Relaxed structures from a DFT study of the etch step (*O)SiF3 + CF4(g) → *OCF3 + SiF4(g) (CF4 breaking the last Si-O back bond; once the site has reacted with 1 HF) on amorphous SiO2 with 4.1 F per nm²

They can include metastable forms, forms that only their symmetry keeps from distorting, and reference structures, such as a clean host or a free molecule. Many lattices were held, and may come from another functional. Learned potentials proposed many of the starting structures, and made any amorphous part.

A slab (1 C, 7 F, 7 H, 54 O and 28 Si atoms), relaxed in r2SCAN+rVV10 with the first 34 atoms held:
97
Lattice="12.0481 0 0 -0.1842 12.0409 0 0 0 27.5" pbc="T T F"
H 6.495 8.504 6
H 1.397 2.37 6.221
H 5.891 4.253 6.189
H 11.44 11.547 6.235
O 0.269 11.591 6.618
O 0.771 2.226 6.933
O 8.161 3.645 7.092
H 10.633 4.226 7.212
Si 6.606 3.958 7.436
Si 6.571 8.685 7.449
Si 0.771 0.764 7.654
O 7.192 10.182 7.743
H 2.94 4.14 7.884
Si 9.444 3.98 8.027
O 5.941 2.668 8.148
O 7.549 7.546 8.092
O 5.076 8.57 8.086
O 2.237 0.405 8.21
O 6.488 5.182 8.481
O 9.145 0.083 8.704
O 11.695 0.874 8.784
O 9.067 5.368 8.81
O 3.884 10.753 8.875
O 9.703 2.679 8.951
Si 7.654 6.183 8.968
Si 7.948 10.878 9
Si 3.326 0.06 9.347
Si 10.2 1.178 9.301
Si 4.285 9.267 9.312
O 8.806 9.659 9.647
O 2.968 8.441 9.835
O 6.863 11.426 10.101
O 5.329 9.28 10.562
O 2.308 11.819 10.685
Si 3.015 4.297 9.331
O 2.992 5.891 9.481
O 4.47 1.166 9.661
Si 5.36 2.517 9.661
O 4.387 3.753 9.99
O 1.813 3.576 10.15
O 7.277 6.474 10.496
Si 2.837 7.029 10.586
O 6.543 2.62 10.784
O 10.353 1.108 10.904
Si 9.172 9.454 11.225
O 1.384 6.801 11.291
O 11.735 3.299 11.545
O 10.654 9.989 11.522
O 4.113 7.041 11.598
Si 1.307 3.313 11.669
O 8.998 7.931 11.705
Si 7.115 11.499 11.71
O 9.056 3.214 11.766
Si 10.468 2.376 11.907
Si 4.989 8.387 11.925
O 7.994 0.874 12.036
Si 7.622 2.442 11.973
Si 7.66 7.038 11.961
Si 1.993 0.278 12.135
O 8.137 10.333 12.101
O 1.94 1.913 12.222
O 0.314 11.785 12.351
O 6.412 7.923 12.531
O 1.701 4.581 12.635
O 5.865 11.412 12.743
H 8.605 5.195 12.784
Si 1.166 6.121 12.754
Si 11.4 10.589 12.821
O 4.037 9.272 12.888
O 7.937 5.853 13.008
O 2.745 11.611 13.254
O 10.719 1.859 13.406
O 11.704 6.102 13.406
O 0.207 9.346 13.404
O 7.146 2.824 13.473
O 1.933 7.186 13.726
O 10.352 11.271 13.872
Si 3.38 10.29 13.962
Si 1.159 8.476 14.386
Si 5.906 11.432 14.388
Si 10.276 0.722 14.46
F 9.223 8.536 14.577
Si 7.4 1.953 14.827
O 8.757 1.073 14.863
O 2.301 9.497 14.884
F 7.129 10.57 14.872
O 4.549 10.792 14.945
O 6.199 0.888 14.962
Si 11.422 6.418 14.991
O 9.823 6.512 15.282
C 9.075 7.601 15.541
O 0.146 7.771 15.455
F 7.796 7.265 15.603
F 11.171 0.873 15.742
F 11.925 5.184 15.819
F 7.383 2.95 16.031
F 9.419 8.172 16.702

A slab (1 C, 7 F, 7 H, 54 O and 28 Si atoms), relaxed in r2SCAN+rVV10 with the first 34 atoms held:
97
Lattice="12.0481 0 0 -0.1842 12.0409 0 0 0 27.5" pbc="T T F"
H 6.495 8.504 6
H 1.397 2.37 6.221
H 5.891 4.253 6.189
H 11.44 11.547 6.235
O 0.269 11.591 6.618
O 0.771 2.226 6.933
O 8.161 3.645 7.092
H 10.633 4.226 7.212
Si 6.606 3.958 7.436
Si 6.571 8.685 7.449
Si 0.771 0.764 7.654
O 7.192 10.182 7.743
H 2.94 4.14 7.884
Si 9.444 3.98 8.027
O 5.941 2.668 8.148
O 7.549 7.546 8.092
O 5.076 8.57 8.086
O 2.237 0.405 8.21
O 6.488 5.182 8.481
O 9.145 0.083 8.704
O 11.695 0.874 8.784
O 9.067 5.368 8.81
O 3.884 10.753 8.875
O 9.703 2.679 8.951
Si 7.654 6.183 8.968
Si 7.948 10.878 9
Si 3.326 0.06 9.347
Si 10.2 1.178 9.301
Si 4.285 9.267 9.312
O 8.806 9.659 9.647
O 2.968 8.441 9.835
O 6.863 11.426 10.101
O 5.329 9.28 10.562
O 2.308 11.819 10.685
Si 3.017 4.3 9.331
O 3.005 5.894 9.473
O 4.47 1.165 9.661
Si 5.36 2.516 9.661
O 4.387 3.751 9.991
O 1.812 3.591 10.156
O 7.276 6.492 10.49
Si 2.839 7.028 10.582
O 6.542 2.618 10.783
O 10.352 1.108 10.904
Si 9.164 9.447 11.229
O 1.385 6.794 11.277
O 11.727 3.304 11.538
O 10.652 9.971 11.528
O 4.11 7.043 11.599
Si 1.298 3.321 11.671
O 8.984 7.932 11.74
Si 7.114 11.503 11.709
O 9.053 3.216 11.764
Si 10.465 2.378 11.906
Si 4.984 8.39 11.925
O 7.996 0.875 12.036
Si 7.62 2.442 11.972
Si 7.645 7.03 11.969
Si 1.99 0.281 12.134
O 8.132 10.335 12.101
O 1.927 1.916 12.219
O 0.315 11.775 12.346
O 6.402 7.922 12.538
O 1.679 4.586 12.647
Si 1.162 6.134 12.749
O 5.86 11.425 12.739
H 8.549 5.153 12.752
Si 11.398 10.583 12.822
O 4.034 9.282 12.882
O 7.881 5.808 12.983
O 2.745 11.622 13.255
O 10.721 1.863 13.404
O 11.692 6.144 13.375
O 0.2 9.342 13.424
O 7.145 2.828 13.471
O 1.945 7.198 13.705
O 10.344 11.276 13.858
Si 3.385 10.301 13.958
Si 1.179 8.478 14.39
Si 5.907 11.445 14.384
Si 10.275 0.723 14.455
Si 7.401 1.962 14.827
O 9.732 7.139 14.798
O 8.759 1.082 14.864
Si 11.264 6.59 14.887
O 2.312 9.506 14.884
F 7.135 10.587 14.859
O 4.554 10.801 14.943
O 6.199 0.898 14.963
O 0.193 7.754 15.467
F 7.787 7.774 15.565
F 11.175 0.861 15.735
C 9.099 7.862 15.744
F 9.451 9.154 15.68
F 11.316 5.335 15.824
F 7.384 2.961 16.029
F 9.393 7.425 16.982

A slab (1 C, 7 F, 7 H, 54 O and 28 Si atoms), relaxed in r2SCAN+rVV10 with the first 34 atoms held:
97
Lattice="12.0481 0 0 -0.1842 12.0409 0 0 0 27.5" pbc="T T F"
H 6.495 8.504 6
H 1.397 2.37 6.221
H 5.891 4.253 6.189
H 11.44 11.547 6.235
O 0.269 11.591 6.618
O 0.771 2.226 6.933
O 8.161 3.645 7.092
H 10.633 4.226 7.212
Si 6.606 3.958 7.436
Si 6.571 8.685 7.449
Si 0.771 0.764 7.654
O 7.192 10.182 7.743
H 2.94 4.14 7.884
Si 9.444 3.98 8.027
O 5.941 2.668 8.148
O 7.549 7.546 8.092
O 5.076 8.57 8.086
O 2.237 0.405 8.21
O 6.488 5.182 8.481
O 9.145 0.083 8.704
O 11.695 0.874 8.784
O 9.067 5.368 8.81
O 3.884 10.753 8.875
O 9.703 2.679 8.951
Si 7.654 6.183 8.968
Si 7.948 10.878 9
Si 3.326 0.06 9.347
Si 10.2 1.178 9.301
Si 4.285 9.267 9.312
O 8.806 9.659 9.647
O 2.968 8.441 9.835
O 6.863 11.426 10.101
O 5.329 9.28 10.562
O 2.308 11.819 10.685
Si 3.017 4.3 9.332
O 3.004 5.894 9.472
O 4.47 1.165 9.661
Si 5.36 2.516 9.661
O 4.387 3.751 9.991
O 1.813 3.592 10.16
O 7.277 6.488 10.491
Si 2.84 7.027 10.581
O 6.543 2.618 10.784
O 10.352 1.105 10.903
Si 9.165 9.447 11.229
O 1.387 6.794 11.28
O 11.729 3.299 11.545
O 10.651 9.973 11.529
O 4.111 7.041 11.597
Si 1.3 3.32 11.675
O 8.986 7.931 11.735
Si 7.114 11.502 11.709
O 9.056 3.213 11.766
Si 10.467 2.372 11.908
Si 4.985 8.388 11.924
O 7.998 0.874 12.035
Si 7.622 2.441 11.973
Si 7.648 7.028 11.968
Si 1.992 0.28 12.135
O 8.132 10.334 12.101
O 1.931 1.916 12.221
O 0.315 11.778 12.351
O 6.403 7.918 12.532
O 1.679 4.586 12.652
H 8.545 5.139 12.724
O 5.862 11.428 12.74
Si 1.166 6.134 12.753
Si 11.403 10.579 12.822
O 4.038 9.28 12.883
O 7.893 5.803 12.977
O 2.748 11.62 13.255
O 10.722 1.847 13.404
O 11.695 6.151 13.374
O 0.215 9.341 13.411
O 7.149 2.827 13.471
O 1.953 7.194 13.71
O 10.349 11.258 13.872
Si 3.39 10.3 13.959
Si 1.185 8.477 14.388
Si 5.912 11.45 14.385
Si 10.275 0.712 14.459
O 9.728 7.189 14.735
Si 7.405 1.962 14.828
O 8.759 1.075 14.863
Si 11.243 6.613 14.875
O 2.317 9.505 14.886
F 7.148 10.604 14.861
O 4.561 10.799 14.943
O 6.197 0.904 14.964
F 7.693 7.862 15.133
O 0.186 7.763 15.459
F 11.174 0.856 15.739
C 8.838 7.498 15.698
F 11.256 5.373 15.834
F 7.394 2.962 16.029
F 8.601 6.459 16.509
F 9.274 8.515 16.459

A slab (1 C, 7 F, 7 H, 54 O and 28 Si atoms), relaxed in r2SCAN+rVV10 with the first 34 atoms held:
97
Lattice="12.0481 0 0 -0.1842 12.0409 0 0 0 27.5" pbc="T T F"
H 6.495 8.504 6
H 1.397 2.37 6.221
H 5.891 4.253 6.189
H 11.44 11.547 6.236
O 0.269 11.59 6.618
O 0.771 2.226 6.933
O 8.161 3.645 7.092
H 10.634 4.226 7.212
Si 6.606 3.958 7.436
Si 6.571 8.685 7.449
Si 0.771 0.764 7.654
O 7.192 10.182 7.744
H 2.94 4.14 7.884
Si 9.444 3.98 8.027
O 5.941 2.668 8.148
O 7.549 7.546 8.092
O 5.076 8.57 8.086
O 2.237 0.405 8.21
O 6.488 5.182 8.481
O 9.145 0.083 8.704
O 11.695 0.874 8.784
O 9.067 5.368 8.81
O 3.884 10.753 8.875
O 9.703 2.679 8.951
Si 7.654 6.183 8.968
Si 7.948 10.878 9
Si 3.326 0.06 9.346
Si 10.2 1.178 9.301
Si 4.285 9.267 9.312
O 8.806 9.659 9.647
O 2.968 8.441 9.835
O 6.863 11.426 10.101
O 5.329 9.28 10.562
O 2.308 11.819 10.685
Si 3.016 4.299 9.332
O 3.002 5.894 9.474
O 4.471 1.165 9.662
Si 5.361 2.516 9.662
O 4.386 3.75 9.992
O 1.811 3.59 10.158
O 7.276 6.495 10.489
Si 2.841 7.027 10.583
O 6.541 2.619 10.788
O 10.352 1.106 10.903
Si 9.167 9.448 11.228
O 1.39 6.795 11.286
O 11.731 3.297 11.548
O 10.653 9.978 11.52
O 4.114 7.041 11.597
Si 1.303 3.319 11.674
O 8.989 7.932 11.737
Si 7.114 11.499 11.709
O 9.056 3.211 11.77
Si 10.467 2.371 11.91
Si 4.984 8.39 11.925
O 7.994 0.872 12.037
Si 7.621 2.44 11.978
Si 7.646 7.035 11.966
Si 1.993 0.281 12.134
O 8.136 10.334 12.101
O 1.938 1.917 12.221
O 0.313 11.785 12.346
O 6.404 7.926 12.535
O 1.687 4.583 12.649
O 5.863 11.414 12.741
H 8.551 5.157 12.752
Si 1.17 6.13 12.756
Si 11.406 10.582 12.814
O 4.031 9.277 12.882
O 7.877 5.809 12.976
O 2.744 11.618 13.257
O 10.722 1.845 13.405
O 11.699 6.136 13.377
O 0.224 9.342 13.389
O 7.151 2.82 13.48
O 1.949 7.189 13.72
O 10.356 11.253 13.871
Si 3.383 10.296 13.961
Si 1.176 8.478 14.382
Si 5.911 11.43 14.386
Si 10.279 0.707 14.459
Si 7.406 1.946 14.833
O 9.707 7.08 14.777
O 8.761 1.061 14.863
Si 11.253 6.582 14.885
O 2.307 9.504 14.887
F 7.14 10.572 14.861
O 4.556 10.79 14.944
O 6.202 0.884 14.965
F 7.692 7.724 15.31
O 0.155 7.777 15.442
F 11.177 0.853 15.739
C 8.744 7.025 15.72
F 11.338 5.352 15.855
F 7.389 2.935 16.043
F 8.357 5.769 15.964
F 9.173 7.549 16.883

A slab (1 C, 7 F, 7 H, 54 O and 28 Si atoms), relaxed in r2SCAN+rVV10 with the first 34 atoms held:
97
Lattice="12.0481 0 0 -0.1842 12.0409 0 0 0 27.5" pbc="T T F"
H 6.495 8.504 6
H 1.397 2.37 6.221
H 5.891 4.253 6.189
H 11.44 11.547 6.235
O 0.269 11.591 6.618
O 0.771 2.226 6.933
O 8.161 3.645 7.092
H 10.633 4.226 7.212
Si 6.606 3.958 7.436
Si 6.571 8.685 7.449
Si 0.771 0.764 7.654
O 7.192 10.182 7.743
H 2.94 4.14 7.884
Si 9.444 3.98 8.027
O 5.941 2.668 8.148
O 7.549 7.546 8.092
O 5.076 8.57 8.086
O 2.237 0.405 8.21
O 6.488 5.182 8.481
O 9.145 0.083 8.704
O 11.695 0.874 8.784
O 9.067 5.368 8.81
O 3.884 10.753 8.875
O 9.703 2.679 8.951
Si 7.654 6.183 8.968
Si 7.948 10.878 9
Si 3.326 0.06 9.347
Si 10.2 1.178 9.301
Si 4.285 9.267 9.312
O 8.806 9.659 9.647
O 2.968 8.441 9.835
O 6.863 11.426 10.101
O 5.329 9.28 10.562
O 2.308 11.819 10.685
Si 3.01 4.293 9.33
O 2.983 5.887 9.475
O 4.47 1.166 9.662
Si 5.36 2.519 9.663
O 4.384 3.753 9.99
O 1.807 3.567 10.144
O 7.291 6.487 10.497
Si 2.837 7.026 10.58
O 6.538 2.624 10.792
O 10.346 1.111 10.905
Si 9.176 9.461 11.225
O 1.385 6.801 11.287
O 10.658 10.001 11.515
O 11.734 3.295 11.556
O 4.118 7.032 11.586
Si 1.308 3.307 11.667
O 9.002 7.947 11.736
Si 7.11 11.496 11.709
O 9.048 3.21 11.781
Si 10.462 2.375 11.916
Si 4.985 8.383 11.92
O 7.975 0.873 12.049
Si 7.611 2.443 11.989
Si 7.664 7.045 11.967
Si 2 0.276 12.139
O 8.145 10.343 12.1
O 1.943 1.91 12.222
O 0.322 11.782 12.364
O 6.409 7.925 12.531
O 1.721 4.577 12.622
Si 1.18 6.113 12.748
O 5.856 11.379 12.733
H 8.597 5.189 12.796
Si 11.399 10.59 12.823
O 4.017 9.257 12.876
O 7.935 5.858 13.009
O 2.757 11.61 13.254
O 10.717 1.845 13.408
O 11.726 6.074 13.418
O 0.19 9.333 13.402
O 7.129 2.818 13.491
O 1.938 7.185 13.72
O 10.35 11.263 13.879
Si 3.375 10.278 13.956
Si 1.151 8.47 14.381
Si 5.907 11.394 14.377
Si 10.268 0.717 14.467
Si 7.38 1.929 14.835
O 6.189 0.85 14.942
O 8.748 1.065 14.869
F 9.397 4.289 14.915
O 2.286 9.498 14.877
F 7.137 10.539 14.855
O 4.556 10.749 14.941
Si 11.537 6.339 15.026
O 9.96 6.377 15.443
O 0.148 7.758 15.454
F 11.16 0.869 15.751
F 0.183 5.155 15.794
C 9.232 5.306 15.815
F 7.956 5.623 15.874
F 7.307 2.875 16.079
F 9.613 4.829 17.003
